Relaxed structures from a DFT study of cleavage through a sheet of Al on Cu sites in the (111) plane of Cu (Fm-3m); 4.52 Al per nm² or 1 per 4 primitive cells of the plane, neutral cell, cut between atomic planes 2.06 Å apart

They can include metastable forms, forms that only their symmetry keeps from distorting, and reference structures, such as a clean host or a free molecule. Many lattices were held, and may come from another functional. Learned potentials proposed many of the starting structures, and made any amorphous part.

A slab (1 Al and 27 Cu atoms), relaxed in r2SCAN with the first 4 atoms held:
28
Lattice="5.0534 0 0 2.5267 4.3764 0 0 0 24.9" pbc="T T F"
Cu 1.264 0.729 12.439
Cu 3.791 0.729 12.439
Cu 2.527 2.917 12.439
Cu 5.054 2.917 12.439
Cu 1.264 0.729 6.297
Cu 3.791 0.729 6.296
Cu 2.528 2.917 6.296
Cu 5.054 2.917 6.296
Cu 2.528 1.458 8.337
Cu 5.054 1.458 8.337
Cu 3.791 3.646 8.337
Cu 6.317 3.646 8.336
Cu 1.264 2.187 10.388
Cu 3.791 2.187 10.387
Cu 2.528 4.376 10.388
Cu 5.054 4.376 10.388
Cu 2.527 1.458 14.504
Cu 5.054 1.458 14.504
Cu 3.791 3.646 14.504
Cu 6.317 3.646 14.496
Cu 1.264 2.187 16.56
Cu 3.791 2.187 16.556
Cu 2.528 4.376 16.56
Cu 5.054 4.376 16.56
Cu 3.791 0.729 18.618
Cu 2.527 2.917 18.618
Cu 5.054 2.917 18.618
Al 1.264 0.729 18.737

A periodic cell of the crystal with a sheet of the guest (AlCu27), relaxed in r2SCAN with its height free:
{"group": "R-3m", "cell": {"a": 5.053, "c": 43.585}, "sites": [["Al", "3a", 0, 0, 0], ["Cu", "6c", 0, 0, 0.143], ["Cu", "6c", 0, 0, 0.2852], ["Cu", "6c", 0, 0, 0.429], ["Cu", "9e", 0, 0.5, 0], ["Cu", "18h", 0.0001, 0.5, 0.571], ["Cu", "18h", 0.0001, 0.5, 0.857], ["Cu", "18h", 0.0009, 0.5004, 0.2852]]}
